Relaxed structures: I4/mcm Hf2Ge(101) on Im-3m Nb(100)

3 cells of Hf2Ge(101) on 8 of Nb(100), with [010] along [001]; the film is strained by +4.3% and +0.2% in the plane and −0.8% along its normal. The learned potential PET-MAD placed the film on the substrate, for up to three pairs of terminations. DFT then relaxed up to 6 Å on each side of the interface, with the rest of the substrate held and the rest of the film rigid, and the same atoms of each slab alone.

The interface (18 Ge, 36 Hf and 56 Nb atoms), relaxed in r2SCAN+rVV10:
110
Lattice="-6.5885 0 0 -3.2942 -13.177 0 0 0 35.84" pbc="T T F"
Nb -6.592 -9.889 6.827
Nb -3.298 -9.889 6.827
Nb -6.592 -6.595 6.827
Nb -3.298 -6.595 6.827
Nb -6.592 -3.3 6.827
Nb -3.298 -3.3 6.827
Nb -3.298 -0.006 6.827
Nb -0.004 -0.006 6.827
Nb -8.237 -11.532 8.293
Nb -4.943 -11.532 8.293
Nb -8.237 -8.238 8.293
Nb -4.943 -8.238 8.293
Nb -4.943 -4.944 8.293
Nb -1.649 -4.944 8.293
Nb -4.943 -1.65 8.293
Nb -1.649 -1.65 8.293
Nb -6.588 -9.882 9.953
Nb -3.294 -9.882 9.953
Nb -6.588 -6.588 9.953
Nb -3.294 -6.588 9.953
Nb -6.588 -3.293 9.953
Nb -3.294 -3.293 9.953
Nb -3.294 0.001 9.953
Nb 0.001 0.001 9.953
Nb -8.236 -11.53 11.617
Nb -4.941 -11.53 11.617
Nb -8.236 -8.236 11.617
Nb -4.941 -8.236 11.617
Nb -4.941 -4.941 11.617
Nb -1.647 -4.941 11.617
Nb -4.941 -1.647 11.617
Nb -1.647 -1.647 11.617
Nb -9.794 -13.099 13.249
Nb -6.636 -6.596 13.221
Nb -3.326 -6.63 13.2
Nb -6.563 -3.251 13.184
Nb -3.329 -3.337 13.201
Nb -6.574 -13.115 13.318
Nb -6.596 -9.889 13.328
Nb -3.245 -9.925 13.281
Nb -1.593 -1.578 14.666
Nb -5.004 -8.263 14.793
Nb -5.019 -4.852 14.837
Nb -1.766 -4.92 14.751
Nb -4.862 -11.549 15.037
Nb -8.269 -8.147 14.952
Nb -4.897 -1.704 14.969
Nb -8.053 -11.546 15.144
Nb -6.982 -2.951 16.331
Nb -3.203 -9.857 16.416
Nb -3.744 -6.667 16.41
Nb -6.707 -6.101 16.458
Nb -3.064 -0.574 16.515
Nb -3.061 -3.869 16.905
Nb -6.439 -0.024 16.892
Nb -6.414 -9.092 16.97
Hf -5.168 -11.549 18.23
Hf -1.839 -7.327 18.329
Hf -5.141 -2.67 18.334
Ge -4.23 -8.736 18.557
Ge -7.492 -4.397 18.558
Ge -7.558 -13.124 18.658
Hf -8.494 -10.546 18.949
Hf -5.242 -6.163 19.044
Hf -1.877 -1.746 18.962
Hf -6.446 -8.889 20.299
Hf -3.155 -4.449 20.27
Hf -6.452 -0.07 20.309
Ge -4.176 -10.561 20.655
Ge -7.501 -6.177 20.692
Ge -4.159 -1.742 20.697
Hf -6.443 -12.261 21.089
Hf -3.175 -7.895 21.077
Hf -6.446 -3.493 21.06
Hf -8.489 -10.569 22.321
Hf -5.2 -6.169 22.312
Hf -1.889 -1.776 22.319
Ge -4.165 -12.263 22.714
Ge -7.465 -7.881 22.709
Ge -4.164 -3.487 22.709
Hf -5.196 -9.6 23.112
Hf -1.905 -5.198 23.113
Hf -5.194 -0.801 23.117
Hf -6.454 -12.273 24.359
Hf -3.16 -7.881 24.359
Hf -6.454 -3.488 24.359
Ge -7.49 -9.595 24.767
Ge -4.196 -5.203 24.767
Ge -0.902 -0.811 24.767
Hf -3.155 -11.315 25.148
Hf -6.45 -6.923 25.148
Hf -3.155 -2.531 25.148
Hf -5.203 -9.637 26.418
Hf -1.909 -5.245 26.418
Hf -5.203 -0.852 26.418
Ge -7.478 -11.348 26.778
Ge -4.184 -6.955 26.778
Ge -0.89 -2.563 26.778
Hf -5.196 -13.011 27.238
Hf -8.49 -8.618 27.238
Hf -5.196 -4.226 27.238
Hf -3.188 -11.172 28.341
Hf -6.482 -6.78 28.341
Hf -3.188 -2.388 28.341
Ge -7.569 -12.995 28.988
Ge -4.275 -8.603 28.988
Ge -7.569 -4.21 28.988
Hf -6.322 -10.44 29.064
Hf -3.027 -6.047 29.064
Hf -6.322 -1.655 29.064

The strained slab of I4/mcm Hf2Ge(101) alone (18 Ge and 36 Hf atoms), relaxed in r2SCAN+rVV10:
54
Lattice="-6.5885 0 0 -3.2942 -13.177 0 0 0 24" pbc="T T F"
Hf -5.195 -11.5 6.678
Ge -4.122 -8.8 6.691
Hf -1.9 -7.108 6.678
Ge -7.416 -4.408 6.691
Hf -5.195 -2.716 6.678
Ge -4.122 -0.016 6.691
Hf -8.459 -10.615 7.374
Hf -5.165 -6.223 7.374
Hf -1.871 -1.83 7.374
Hf -6.427 -8.838 8.48
Hf -3.133 -4.446 8.48
Hf -6.427 -0.054 8.48
Ge -4.136 -10.498 8.949
Ge -7.431 -6.106 8.949
Ge -4.136 -1.714 8.949
Hf -6.416 -12.216 9.302
Hf -3.122 -7.824 9.302
Hf -6.416 -3.432 9.302
Hf -8.464 -10.547 10.587
Hf -5.17 -6.155 10.587
Hf -1.876 -1.763 10.587
Ge -4.13 -12.252 10.949
Ge -7.424 -7.859 10.949
Ge -4.13 -3.467 10.949
Hf -5.173 -9.588 11.383
Hf -1.879 -5.196 11.383
Hf -5.173 -0.804 11.383
Hf -6.429 -12.253 12.612
Hf -3.134 -7.861 12.612
Hf -6.429 -3.469 12.612
Ge -7.464 -9.575 13.021
Ge -4.17 -5.183 13.021
Ge -0.876 -0.791 13.021
Hf -3.13 -11.295 13.402
Hf -6.424 -6.903 13.402
Hf -3.13 -2.511 13.402
Hf -5.177 -9.617 14.672
Hf -1.883 -5.225 14.672
Hf -5.177 -0.833 14.672
Ge -7.452 -11.328 15.031
Ge -4.158 -6.935 15.031
Ge -0.864 -2.543 15.031
Hf -5.17 -12.991 15.492
Hf -8.464 -8.598 15.492
Hf -5.17 -4.206 15.492
Hf -3.162 -11.153 16.595
Hf -6.457 -6.76 16.595
Hf -3.162 -2.368 16.595
Ge -7.544 -12.975 17.242
Ge -4.249 -8.583 17.242
Ge -7.544 -4.191 17.242
Hf -6.296 -10.42 17.317
Hf -3.002 -6.027 17.317
Hf -6.296 -1.635 17.317
